Relaxed structures from a DFT study of these cases:
- bis(ethylcyclopentadienyl)ruthenium adsorbed on a full inhibitor layer of (dimethylamino)trimethylsilane (bound by SiMe3(NMe2) + H* → SiC3H9* + C2H7N; 2.7 per nm²) on amorphous WO3 with 4.1 OH per nm² (a model of tungsten's native oxide)
- the reaction O-H* + Ru(EtCp)2 → O-Ru(EtCp)* + EtCpH (Ru(EtCp)2 = bis(ethylcyclopentadienyl)ruthenium) at a full inhibitor layer of (dimethylamino)trimethylsilane (bound by SiMe3(NMe2) + H* → SiC3H9* + C2H7N; 2.7 per nm²) on amorphous WO3 with 4.1 OH per nm² (a model of tungsten's native oxide)
- the reaction O-[C3H9Si]* + Ru(EtCp)2 → O-Ru(EtCp)* + [C3H9Si]EtCp (Ru(EtCp)2 = bis(ethylcyclopentadienyl)ruthenium) at a full inhibitor layer of (dimethylamino)trimethylsilane (bound by SiMe3(NMe2) + H* → SiC3H9* + C2H7N; 2.7 per nm²) on amorphous WO3 with 4.1 OH per nm² (a model of tungsten's native oxide)
- bis(ethylcyclopentadienyl)ruthenium adsorbed on a full inhibitor layer of (dimethylamino)trimethylsilane (bound by SiMe3(NMe2) + H* → SiC3H9* + C2H7N; 2.7 per nm²), less one molecule per cell, on amorphous WO3 with 4.1 OH per nm² (a model of tungsten's native oxide)
- the reaction O-[C3H9Si]* + Ru(EtCp)2 → O-Ru(EtCp)* + [C3H9Si]EtCp (Ru(EtCp)2 = bis(ethylcyclopentadienyl)ruthenium) at a full inhibitor layer of (dimethylamino)trimethylsilane (bound by SiMe3(NMe2) + H* → SiC3H9* + C2H7N; 2.7 per nm²), less one molecule per cell, on amorphous WO3 with 4.1 OH per nm² (a model of tungsten's native oxide)
- the reaction O-H* + Ru(EtCp)2 → O-Ru(EtCp)* + EtCpH (Ru(EtCp)2 = bis(ethylcyclopentadienyl)ruthenium) at a full inhibitor layer of (dimethylamino)trimethylsilane (bound by SiMe3(NMe2) + H* → SiC3H9* + C2H7N; 2.7 per nm²), less one molecule per cell, on amorphous WO3 with 4.1 OH per nm² (a model of tungsten's native oxide)

They can include metastable forms and reference structures, such as a clean host or a free molecule. Learned potentials proposed many of the starting structures, and made any amorphous part.

A slab (C26H56O75RuSi4W24), relaxed in r2SCAN+rVV10 with the first 41 atoms held:
186
Lattice="13 0 0 -6.5 11.2583 0 0 0 32.5" pbc="T T F"
O 9.265 6.312 6
O 4.03 7.802 6.834
O 5.083 1.396 6.901
O 6.802 7.093 6.996
W 8.525 6.497 7.505
O 9.619 2.319 7.848
W 5.19 7.299 7.954
O -4.59 11.031 8.09
O 8.461 4.839 8.161
O -3.351 7.589 8.39
W 5.209 1.922 8.495
O -0.436 8.037 8.541
O 4.078 3.421 8.591
O 6.772 2.964 8.651
O 0 2.267 8.779
O 4.562 5.848 8.786
O 1.914 5.646 9.039
W 8.707 3.062 9.056
O 5.324 8.605 9.173
O 6.236 0.538 9.312
O -2.498 9.727 9.434
O 3.776 1.086 9.534
O 7.17 6.813 9.628
W -1.751 8.041 9.59
W 3.143 4.679 9.686
W -3.952 10.958 9.659
O -5.116 9.355 10.006
O -2.032 6.262 10.066
O 8.383 1.628 10.191
O 9.856 3.882 10.182
O 2.038 3.284 10.321
W 0.402 2.379 10.408
O 1.269 0.734 10.642
W 6.707 8.163 10.662
O -0.513 4.042 10.75
W 7.045 0.512 11.014
O 11.819 1.503 11.228
O 2.555 7.682 11.188
O 1.342 10.29 11.179
O 3.686 5.254 11.291
O -0.996 8.367 11.286
O 5.709 9.843 11.388
W -1.947 4.921 11.46
O 5.272 7.297 11.623
O 5.379 0.149 11.752
O -3.503 10.385 11.789
O 9.204 5.711 11.975
W 11.592 0.002 12.224
O 7.728 7.907 12.205
W 3.578 7.053 12.376
O 7.236 1.673 12.493
O -1.018 6.093 12.451
O 3.233 1.671 12.613
O 3.434 11.028 12.668
O 10.602 3.746 12.799
W 3.893 0.141 12.943
O 0.589 2.821 12.87
W -0.774 8.136 13.191
W 8.729 6.773 13.329
O -2.735 7.694 13.294
O 0.997 8.761 13.293
O 2.292 6.034 13.411
O 3.601 8.479 13.559
O -1.4 9.666 13.736
O 12.491 0.105 13.762
O 4.555 5.865 14.047
O 7.17 5.926 13.989
O 5.313 0.945 14.218
W 6.8 1.936 14.32
O 6.082 3.525 14.265
O 7.946 0.039 14.427
O 8.637 2.845 14.378
W 2.273 9.726 14.364
O 9.628 5.472 14.549
O -3.679 10.897 14.544
W 0.728 3.206 14.563
O 2.631 3.407 14.633
W 10.126 3.744 14.77
O -0.985 3.935 14.843
O -0.529 7.206 14.784
H -0.074 6.342 14.933
O -4.658 8.096 14.908
W 2.935 5.253 15.032
O 10.817 1.766 15.143
O 1.044 4.971 15.387
W 5.978 5.503 15.388
O 4 10.425 15.352
O 0.423 1.735 15.547
W -4.572 9.727 15.609
W 11.774 0.379 15.669
O 1.802 9.054 15.847
O 6.758 10.315 15.973
O 4.379 4.642 16.091
O 6.998 1.863 16.206
O 2.716 6.626 16.227
O 5.983 6.979 16.239
H -0.442 10.108 16.399
H 7.177 3.586 16.535
O 9.935 3.854 16.6
O 7.087 4.564 16.564
H -1.81 11.204 16.598
H -2.524 6.905 16.747
O -3.77 9.611 17.11
C -0.921 10.805 17.089
H 8.843 6.676 17.395
H 0 7.244 17.35
O 11.775 0.601 17.492
H -0.306 4.896 17.477
H 2.274 10.915 17.512
Si 6.69 0.941 17.572
C -3.093 6.538 17.604
H 4.517 8.224 17.628
H 1.962 0.916 17.929
Si 2.425 6.974 17.853
Si -2.721 4.763 17.973
H -1.261 10.24 17.96
C 0.681 7.563 18.141
C 8.343 0.38 18.207
H -0.746 3.362 18.222
H 0.652 8.652 18.167
H 9.036 1.219 18.289
H 1.17 2.461 18.254
H 4.932 2.516 18.271
C -0.914 4.44 18.261
C 3.692 8.236 18.343
H 2.005 4.596 18.408
H 3.279 9.244 18.372
H 3.724 4.978 18.522
H -2.837 7.167 18.461
C 1.311 1.448 18.626
H -5.559 9.629 18.64
C 5.824 2.098 18.748
C 2.721 5.354 18.732
Si -0.272 0.507 18.899
H 6.464 2.929 19.048
H 6.153 6.824 18.966
H 0.302 7.179 19.092
H 8.18 4.356 19.177
H -0.563 4.806 19.228
H 5.783 9.336 19.188
H 1.762 11.161 19.188
H 4.095 7.988 19.329
C 6.638 10.002 19.277
C 9.228 4.111 19.354
H 9.321 3.032 19.479
H 1.844 1.514 19.581
H 5.509 1.574 19.654
H 2.617 5.473 19.814
C 6.476 6.424 19.917
H 11.502 2.301 20.132
H 5.103 4.684 20.236
H 10.701 0.736 20.289
C 11.674 1.231 20.251
H 9.51 4.583 20.3
H 6.982 9.942 20.315
H 8.168 7.77 20.469
C 5.927 5.287 20.583
C 7.552 6.918 20.714
H 4.36 9.515 21.08
H 12.162 1.077 21.218
H 2.814 7.36 21.524
C 6.668 5.081 21.786
C 7.677 6.093 21.879
Ru 5.704 7.026 21.882
C 4.457 8.827 21.905
C 3.636 7.684 22.145
H 3.619 4.477 22.335
H -3.364 8.069 22.353
H 6.503 4.295 22.509
H 2.055 5.281 22.466
H 9.583 5.579 22.655
C 8.719 6.191 22.948
C 2.869 4.836 23.042
C 5.42 8.907 22.955
H 6.18 9.666 23.062
C -3.813 7.612 23.236
C 4.086 7.042 23.345
H -4.656 8.234 23.541
H 2.46 3.979 23.579
C 5.191 7.81 23.841
H 8.324 5.736 23.861
C 3.479 5.845 24.009
H -3.066 7.623 24.031
H 4.248 5.359 24.617
H 2.707 6.187 24.71
H 5.75 7.589 24.739

A slab (C26H56O75RuSi4W24), relaxed in r2SCAN+rVV10 with the first 41 atoms held:
186
Lattice="13 0 0 -6.5 11.2583 0 0 0 32.5" pbc="T T F"
O 9.265 6.312 6
O 4.03 7.802 6.834
O 5.083 1.396 6.901
O 6.802 7.093 6.996
W 8.525 6.497 7.505
O 9.619 2.319 7.848
W 5.19 7.299 7.954
O -4.59 11.031 8.09
O 8.461 4.839 8.161
O -3.351 7.589 8.39
W 5.209 1.922 8.495
O -0.436 8.037 8.541
O 4.078 3.421 8.591
O 6.772 2.964 8.651
O 0 2.267 8.779
O 4.562 5.848 8.786
O 1.914 5.646 9.039
W 8.707 3.062 9.056
O 5.324 8.605 9.173
O 6.236 0.538 9.312
O -2.498 9.727 9.434
O 3.776 1.086 9.534
O 7.17 6.813 9.628
W -1.751 8.041 9.59
W 3.143 4.679 9.686
W -3.952 10.958 9.659
O -5.116 9.355 10.006
O -2.032 6.262 10.066
O 8.383 1.628 10.191
O 9.856 3.882 10.182
O 2.038 3.284 10.321
W 0.402 2.379 10.408
O 1.269 0.734 10.642
W 6.707 8.163 10.662
O -0.513 4.042 10.75
W 7.045 0.512 11.014
O 11.819 1.503 11.228
O 2.555 7.682 11.188
O 1.342 10.29 11.179
O 3.686 5.254 11.291
O -0.996 8.367 11.286
O 5.709 9.843 11.388
W -1.947 4.921 11.46
O 5.273 7.297 11.624
O 5.381 0.145 11.753
O -3.503 10.39 11.788
O 9.204 5.708 11.977
W 11.591 0.002 12.224
O 7.732 7.906 12.202
O -1.017 6.092 12.448
W 3.578 7.053 12.376
O 7.235 1.67 12.496
O 3.243 1.679 12.608
O 3.433 11.029 12.669
O 10.606 3.745 12.801
W 3.894 0.147 12.942
O 0.591 2.827 12.877
W -0.777 8.138 13.19
W 8.727 6.771 13.33
O -2.734 7.69 13.298
O 0.994 8.767 13.286
O 2.298 6.038 13.422
O 3.602 8.482 13.556
O -1.404 9.666 13.742
O 12.491 0.105 13.76
O 7.169 5.931 13.989
O 4.558 5.865 14.052
O 5.311 0.941 14.227
W 6.799 1.931 14.325
O 6.088 3.522 14.265
O 7.946 0.04 14.434
O 8.639 2.843 14.378
W 2.27 9.726 14.357
O -3.689 10.908 14.533
W 0.729 3.213 14.569
O 2.635 3.407 14.643
O 9.625 5.469 14.552
W 10.127 3.741 14.767
O -0.983 3.943 14.85
O -0.52 7.201 14.775
H -0.058 6.339 14.919
O -4.664 8.102 14.9
W 2.948 5.249 15.04
O 10.818 1.767 15.136
O 1.053 4.981 15.387
W 5.983 5.507 15.397
O 3.998 10.425 15.351
O 0.42 1.74 15.55
W -4.575 9.734 15.598
W 11.771 0.379 15.669
O 1.8 9.042 15.835
O 6.757 10.321 15.973
O 4.396 4.628 16.093
O 7.004 1.871 16.211
O 5.971 6.983 16.244
O 2.752 6.605 16.26
H 7.205 3.6 16.524
H -0.476 10.159 16.493
O 9.938 3.844 16.604
O 7.111 4.577 16.562
H -2.379 6.891 16.693
H -1.826 11.244 16.841
O -3.759 9.616 17.09
H 0.023 7.174 17.202
C -0.885 10.851 17.232
H 8.985 6.729 17.353
O 11.753 0.592 17.491
H -0.247 4.848 17.455
H 2.328 10.918 17.485
Si 6.767 0.986 17.612
C -2.957 6.548 17.554
H 3.645 9.034 17.803
Si -2.656 4.766 17.948
Si 2.39 6.91 17.88
H 1.986 0.652 18.029
C 0.634 7.503 18.043
H 0.602 8.592 18.041
H 1.237 2.257 18.104
H -0.711 3.298 18.15
H -1.118 10.283 18.137
C 8.447 0.418 18.171
H 9.157 1.249 18.177
C -0.86 4.376 18.225
H 5.005 2.504 18.417
H 2.035 4.496 18.376
H -2.665 7.16 18.412
H 4.628 7.726 18.461
C 3.627 8.161 18.457
H 6.773 9.345 18.53
C 1.322 1.296 18.61
H 3.7 4.982 18.719
C 5.975 2.18 18.806
C 2.657 5.298 18.782
Si 12.683 0.471 18.915
H 6.584 3.071 18.961
H 0.172 7.142 18.964
H 8.246 4.565 19.206
H -0.498 4.704 19.202
H -2.82 9.173 19.172
H 1.925 11.237 19.172
C 9.272 4.23 19.37
C 6.432 9.954 19.369
H 9.265 3.149 19.517
H 3.385 8.493 19.472
H 1.804 1.462 19.578
H 5.812 1.713 19.78
H 2.396 5.412 19.839
H 5.525 9.506 19.774
H -1.353 2.403 20.123
H 7.209 9.916 20.139
H 4.038 0.352 20.245
H 10.663 0.939 20.237
C 11.686 1.32 20.235
C -3.018 9.444 20.196
H 9.631 4.689 20.296
H 0.848 9.199 20.275
C -2.844 10.742 20.763
H -3.819 7.554 21.088
H 7.286 0.554 21.155
H 12.122 1.097 21.213
C -3.559 8.595 21.207
H -0.083 6.881 21.306
C 0.479 9.052 21.28
C -0.014 7.827 21.823
Ru -1.607 9.322 21.862
H 1.678 1.746 21.964
H 2.997 10.904 21.966
C -3.268 10.707 22.13
C 7.41 0.204 22.183
C 0.402 10.062 22.292
C -3.717 9.371 22.397
H 9.256 1.323 22.471
C 8.883 0.304 22.586
H 6.807 0.865 22.811
H 3.988 1.301 22.839
C 1.833 1.353 22.971
C 3.169 0.612 23.065
H 1.002 0.683 23.2
C -0.398 8.07 23.177
H -4.106 9.019 23.34
C -0.137 9.444 23.465
H 9.024 0.002 23.625
H 1.797 2.193 23.668
H -0.806 7.342 23.861
H 3.325 0.262 24.09
H -0.312 9.94 24.409

A slab (C26H56O75RuSi4W24), relaxed in r2SCAN+rVV10 with the first 41 atoms held:
186
Lattice="13 0 0 -6.5 11.2583 0 0 0 32.5" pbc="T T F"
O 9.265 6.312 6
O 4.03 7.802 6.834
O 5.083 1.396 6.901
O 6.802 7.093 6.996
W 8.525 6.497 7.505
O 9.619 2.319 7.848
W 5.19 7.299 7.954
O -4.59 11.031 8.09
O 8.461 4.839 8.161
O -3.351 7.589 8.39
W 5.209 1.922 8.495
O -0.436 8.037 8.541
O 4.078 3.421 8.591
O 6.772 2.964 8.651
O 0 2.267 8.779
O 4.562 5.848 8.786
O 1.914 5.646 9.039
W 8.707 3.062 9.056
O 5.324 8.605 9.173
O 6.236 0.538 9.312
O -2.498 9.727 9.434
O 3.776 1.086 9.534
O 7.17 6.813 9.628
W -1.751 8.041 9.59
W 3.143 4.679 9.686
W -3.952 10.958 9.659
O -5.116 9.355 10.006
O -2.032 6.262 10.066
O 8.383 1.628 10.191
O 9.856 3.882 10.182
O 2.038 3.284 10.321
W 0.402 2.379 10.408
O 1.269 0.734 10.642
W 6.707 8.163 10.662
O -0.513 4.042 10.75
W 7.045 0.512 11.014
O 11.819 1.503 11.228
O 2.555 7.682 11.188
O 1.342 10.29 11.179
O 3.686 5.254 11.291
O -0.996 8.367 11.286
O 5.71 9.841 11.39
W -1.947 4.921 11.46
O 5.273 7.294 11.623
O 5.378 0.151 11.751
O -3.503 10.386 11.792
O 9.204 5.711 11.977
W 11.587 0.002 12.219
O 7.728 7.909 12.207
W 3.578 7.05 12.376
O 7.239 1.675 12.49
O -1.019 6.093 12.451
O 3.232 1.671 12.617
O 3.428 11.029 12.66
O 10.607 3.746 12.799
W 3.895 0.143 12.945
O 0.595 2.827 12.877
W -0.775 8.134 13.19
W 8.728 6.774 13.33
O -2.735 7.696 13.294
O 0.997 8.756 13.278
O 2.298 6.041 13.43
O 3.608 8.483 13.55
O -1.395 9.668 13.734
O 12.48 0.119 13.758
O 7.171 5.936 13.996
O 4.557 5.867 14.061
O 5.316 0.952 14.214
W 6.806 1.937 14.32
O 6.092 3.528 14.268
W 2.27 9.723 14.346
O 7.941 0.034 14.416
O 8.645 2.845 14.374
O 9.631 5.473 14.546
W 0.732 3.209 14.57
O 2.635 3.41 14.645
O -3.671 10.898 14.551
W 10.131 3.747 14.77
O -0.981 3.94 14.844
O -0.524 7.209 14.783
H -0.065 6.348 14.937
O -4.644 8.095 14.92
W 2.943 5.253 15.051
O 10.814 1.771 15.164
O 3.994 10.425 15.34
O 1.051 4.974 15.401
W 5.983 5.505 15.399
O 0.417 1.736 15.55
W -4.57 9.73 15.613
W 11.767 0.375 15.669
O 1.802 9.039 15.824
O 6.753 10.31 15.945
O 4.39 4.632 16.1
O 7.018 1.854 16.202
H -0.431 10.186 16.234
O 2.742 6.609 16.272
O 5.982 6.979 16.252
H 7.191 3.585 16.533
O 9.941 3.865 16.6
O 7.101 4.563 16.565
H -1.83 11.209 16.559
H -2.461 6.867 16.677
C -0.919 10.797 16.995
O -3.794 9.63 17.131
H 8.894 6.722 17.31
H 0.026 7.215 17.372
O 11.754 0.549 17.499
H -0.32 4.861 17.53
C -3.051 6.561 17.546
Si 6.672 0.922 17.558
H 2.203 10.787 17.616
H 3.755 9.028 17.704
H -1.218 10.138 17.81
H 1.944 0.826 17.894
Si 2.444 6.947 17.898
Si -2.742 4.784 17.971
C 0.708 7.578 18.142
H 0.695 8.667 18.088
C 8.3 0.329 18.24
H 1.113 2.361 18.152
H 4.871 2.451 18.238
H 9.034 1.137 18.261
H -0.791 3.354 18.311
C -0.947 4.433 18.316
H -2.784 7.228 18.37
H 4.708 7.736 18.432
C 3.718 8.193 18.407
H 6.774 9.317 18.403
H 2.008 4.569 18.473
C 1.29 1.373 18.576
C 5.787 2.084 18.712
H 3.717 4.967 18.685
C 2.7 5.343 18.814
Si 12.715 0.434 18.9
H 6.402 2.95 18.964
H 8.109 4.47 19.109
H 0.322 7.269 19.118
C 9.134 4.152 19.309
H -0.604 4.821 19.278
C 6.584 9.915 19.295
H -2.995 10.528 19.283
H 1.688 11.201 19.257
H 9.149 3.061 19.361
H 3.486 8.591 19.4
H 1.839 1.505 19.512
H 5.51 1.58 19.641
H 5.766 9.451 19.847
H 2.522 5.491 19.884
H -5.514 9.871 19.916
H -0.507 9.737 19.963
H 11.504 2.245 20.136
H 8.515 7.357 20.135
H 10.733 0.668 20.338
C 11.695 1.179 20.265
H 9.421 4.541 20.288
C -2.556 10.592 20.268
H -1.938 6.518 20.442
C -1.238 10.173 20.628
C -3.924 7.348 21.058
H 12.213 1.046 21.219
C -2.578 6.898 21.224
C -3.185 11.101 21.446
H 2.312 0.237 21.507
H 0.151 5.975 21.452
Ru -2.684 9.001 21.748
H 0.391 7.677 21.853
C -1.061 10.425 22.023
C 0.276 6.678 22.279
C -4.397 7.781 22.333
H 7.617 8.169 22.542
C -2.267 10.996 22.541
C -2.209 7.05 22.6
H -0.166 10.23 22.597
H 1.198 6.412 22.798
C -0.916 6.635 23.229
C -3.344 7.598 23.28
H -1.026 5.616 23.622
H 1.929 0.79 23.82
C 4.02 0.211 23.944
H 4.372 1.247 24.025
H -0.726 7.276 24.094
H -3.392 7.816 24.337
H -4.309 10.373 24.307
C 2.571 0.133 24.41
H -1.843 10.879 24.609
H 2.481 0.436 25.454

A slab (C12H38O75Si4W24), relaxed in r2SCAN+rVV10 with the first 41 atoms held:
153
Lattice="13 0 0 -6.5 11.2583 0 0 0 30" pbc="T T F"
O 9.265 6.312 6
O 4.03 7.802 6.834
O 5.083 1.396 6.901
O 6.802 7.093 6.995
W 8.525 6.497 7.505
O 9.619 2.319 7.848
W 5.19 7.299 7.954
O -4.59 11.031 8.09
O 8.461 4.839 8.161
O -3.351 7.589 8.39
W 5.209 1.922 8.495
O -0.436 8.037 8.541
O 4.078 3.421 8.591
O 6.772 2.964 8.651
O 0 2.267 8.779
O 4.562 5.848 8.786
O 1.914 5.646 9.039
W 8.707 3.062 9.056
O 5.324 8.605 9.173
O 6.236 0.538 9.312
O -2.498 9.727 9.434
O 3.776 1.086 9.534
O 7.17 6.813 9.628
W -1.751 8.041 9.59
W 3.143 4.679 9.686
W -3.952 10.958 9.659
O -5.116 9.355 10.006
O -2.032 6.262 10.066
O 8.383 1.628 10.191
O 9.856 3.882 10.182
O 2.038 3.284 10.321
W 0.402 2.379 10.408
O 1.269 0.734 10.642
W 6.707 8.163 10.662
O -0.513 4.042 10.75
W 7.045 0.512 11.014
O 11.819 1.503 11.228
O 2.555 7.682 11.188
O 1.342 10.29 11.179
O 3.686 5.254 11.291
O -0.996 8.367 11.286
O 5.709 9.841 11.388
W -1.947 4.922 11.46
O 5.274 7.295 11.623
O 5.379 0.151 11.753
O -3.502 10.387 11.791
O 9.206 5.712 11.977
W 11.588 0.001 12.219
O 7.73 7.909 12.206
W 3.578 7.051 12.376
O 7.24 1.673 12.493
O -1.018 6.093 12.451
O 3.234 1.672 12.617
O 3.43 11.028 12.663
O 10.606 3.747 12.801
W 3.895 0.143 12.946
O 0.592 2.826 12.878
W -0.775 8.135 13.19
W 8.729 6.775 13.331
O -2.733 7.694 13.295
O 0.998 8.759 13.279
O 2.297 6.038 13.425
O 3.607 8.481 13.553
O -1.396 9.668 13.737
O 12.485 0.115 13.756
O 7.172 5.931 13.991
O 4.558 5.863 14.054
O 5.314 0.947 14.22
W 6.806 1.932 14.321
O 6.092 3.524 14.267
W 2.27 9.723 14.35
O 7.942 0.035 14.423
O 8.644 2.844 14.38
O 9.628 5.471 14.549
O -3.672 10.898 14.549
W 0.731 3.208 14.571
O 2.635 3.406 14.642
W 10.131 3.746 14.77
O -0.981 3.941 14.847
O -0.52 7.209 14.783
H -0.062 6.347 14.936
O -4.648 8.095 14.916
W 2.945 5.249 15.043
O 10.817 1.77 15.152
O 3.996 10.425 15.339
O 1.053 4.975 15.396
W 5.984 5.503 15.394
O 0.418 1.736 15.554
W -4.57 9.73 15.613
W 11.769 0.376 15.666
O 1.801 9.039 15.828
O 6.754 10.315 15.95
O 4.392 4.629 16.094
O 7.011 1.855 16.207
O 5.979 6.978 16.244
O 2.748 6.609 16.26
H -0.444 10.114 16.383
H 7.195 3.588 16.532
O 9.943 3.86 16.604
O 7.102 4.566 16.563
H -1.817 11.197 16.634
H -2.403 6.915 16.702
O -3.789 9.626 17.125
C -0.911 10.797 17.095
H 8.936 6.729 17.284
H 0.043 7.209 17.372
O 11.748 0.562 17.494
H -0.285 4.845 17.509
C -3.013 6.571 17.541
Si 6.706 0.932 17.572
H 2.262 10.839 17.58
H 3.76 9.024 17.695
Si 2.46 6.939 17.888
H 1.947 0.776 17.964
Si -2.706 4.795 17.955
H -1.221 10.216 17.966
C 0.724 7.557 18.149
H 0.704 8.646 18.126
C 8.352 0.361 18.224
H 1.154 2.336 18.212
H 9.07 1.183 18.252
H 4.925 2.473 18.284
H -0.766 3.346 18.3
C -0.916 4.427 18.296
H 2.053 4.551 18.442
H -2.78 7.208 18.399
H 4.722 7.735 18.414
C 3.73 8.187 18.395
H 6.707 9.313 18.392
C 1.286 1.338 18.628
H 3.757 4.969 18.656
C 5.835 2.085 18.75
C 2.735 5.329 18.792
Si 12.685 0.432 18.906
H 6.456 2.938 19.032
H 8.152 4.54 19.12
H 0.341 7.22 19.116
H 1.762 11.208 19.233
C 9.178 4.231 19.33
H -0.576 4.823 19.256
C 6.53 9.907 19.289
H 3.502 8.58 19.39
H 9.19 3.147 19.462
H 1.802 1.439 19.587
H 5.549 1.56 19.665
H 5.714 9.446 19.844
H 2.558 5.463 19.863
H -5.565 9.854 19.899
H 11.466 2.249 20.115
H 10.689 0.675 20.323
C 11.653 1.184 20.257
H 9.48 4.687 20.277
H 12.161 1.059 21.216

A slab (C12H38O75Si4W24), relaxed in r2SCAN+rVV10 with the first 41 atoms held:
153
Lattice="13 0 0 -6.5 11.2583 0 0 0 30" pbc="T T F"
O 9.265 6.312 6
O 4.03 7.802 6.834
O 5.083 1.396 6.901
O 6.802 7.093 6.995
W 8.525 6.497 7.505
O 9.619 2.319 7.848
W 5.19 7.299 7.954
O -4.59 11.031 8.09
O 8.461 4.839 8.161
O -3.351 7.589 8.39
W 5.209 1.922 8.495
O -0.436 8.037 8.541
O 4.078 3.421 8.591
O 6.772 2.964 8.651
O 0 2.267 8.779
O 4.562 5.848 8.786
O 1.914 5.646 9.039
W 8.707 3.062 9.056
O 5.324 8.605 9.173
O 6.236 0.538 9.312
O -2.498 9.727 9.434
O 3.776 1.086 9.534
O 7.17 6.813 9.628
W -1.751 8.041 9.59
W 3.143 4.679 9.686
W -3.952 10.958 9.659
O -5.116 9.355 10.006
O -2.032 6.262 10.066
O 8.383 1.628 10.191
O 9.856 3.882 10.182
O 2.038 3.284 10.321
W 0.402 2.379 10.408
O 1.269 0.734 10.642
W 6.707 8.163 10.662
O -0.513 4.042 10.75
W 7.045 0.512 11.014
O 11.819 1.503 11.228
O 2.555 7.682 11.188
O 1.342 10.29 11.179
O 3.686 5.254 11.291
O -0.996 8.367 11.286
O 5.71 9.841 11.39
W -1.947 4.921 11.461
O 5.274 7.295 11.623
O 5.38 0.15 11.753
O -3.503 10.387 11.791
O 9.205 5.712 11.977
W 11.588 0.002 12.22
O 7.729 7.909 12.206
W 3.578 7.051 12.376
O 7.24 1.672 12.493
O -1.018 6.093 12.451
O 3.236 1.673 12.615
O 3.429 11.028 12.663
O 10.605 3.747 12.801
W 3.894 0.143 12.945
O 0.592 2.824 12.879
W -0.774 8.136 13.19
W 8.729 6.775 13.33
O -2.733 7.695 13.296
O 0.998 8.76 13.281
O 2.297 6.038 13.423
O 3.606 8.481 13.554
O -1.397 9.667 13.737
O 12.482 0.117 13.758
O 7.171 5.932 13.991
O 4.558 5.862 14.051
O 5.315 0.946 14.219
W 6.805 1.933 14.322
O 6.092 3.523 14.266
O 7.943 0.036 14.425
O 8.643 2.844 14.381
W 2.271 9.723 14.353
O 9.629 5.473 14.549
O -3.673 10.902 14.548
W 0.73 3.209 14.571
O 2.634 3.405 14.643
W 10.129 3.747 14.772
O -0.982 3.942 14.847
O -0.52 7.207 14.781
H -0.062 6.345 14.932
O -4.65 8.098 14.914
W 2.944 5.249 15.042
O 10.815 1.771 15.156
O 3.994 10.425 15.343
O 1.052 4.975 15.395
W 5.983 5.504 15.392
O 0.417 1.738 15.555
W -4.572 9.732 15.611
W 11.768 0.377 15.669
O 1.8 9.041 15.831
O 6.752 10.315 15.952
O 4.391 4.63 16.092
O 7.01 1.857 16.207
O 5.977 6.98 16.241
O 2.747 6.61 16.257
H -0.427 10.105 16.407
H 7.193 3.59 16.53
O 9.943 3.863 16.606
O 7.101 4.568 16.562
H -1.799 11.198 16.607
H -2.383 6.909 16.684
O -3.791 9.627 17.122
C -0.908 10.801 17.097
H 8.953 6.736 17.26
H 0.048 7.254 17.33
O 11.748 0.562 17.497
H -0.279 4.853 17.511
C -2.998 6.577 17.523
Si 6.703 0.939 17.576
H 2.276 10.87 17.578
H 3.727 9.04 17.727
Si 2.451 6.936 17.885
H 1.957 0.757 17.993
Si -2.7 4.803 17.953
H -1.244 10.235 17.969
C 0.714 7.558 18.138
C 8.351 0.378 18.23
H 1.161 2.325 18.183
H 0.705 8.648 18.162
H 9.057 1.21 18.275
H 4.923 2.487 18.278
H -0.766 3.344 18.279
C -0.912 4.425 18.291
H 2.054 4.541 18.418
H -2.768 7.222 18.376
H 4.715 7.741 18.393
C 3.719 8.182 18.403
H 6.78 9.333 18.432
C 1.288 1.34 18.63
C 5.831 2.097 18.747
H 3.749 4.974 18.668
C 2.722 5.324 18.785
Si 12.683 0.441 18.912
H 6.454 2.949 19.027
H 8.152 4.539 19.101
H 0.305 7.184 19.079
H 1.761 11.209 19.233
C 9.181 4.258 19.333
H -0.571 4.805 19.257
C 6.524 9.921 19.313
H 3.501 8.543 19.412
H 9.214 3.181 19.505
H 1.791 1.472 19.593
H 5.54 1.578 19.664
H 5.679 9.445 19.807
H 2.52 5.451 19.852
H -5.617 9.884 19.99
H 11.479 2.273 20.115
H 10.68 0.709 20.316
C 11.651 1.206 20.257
H 9.462 4.754 20.266
H 12.151 1.072 21.22
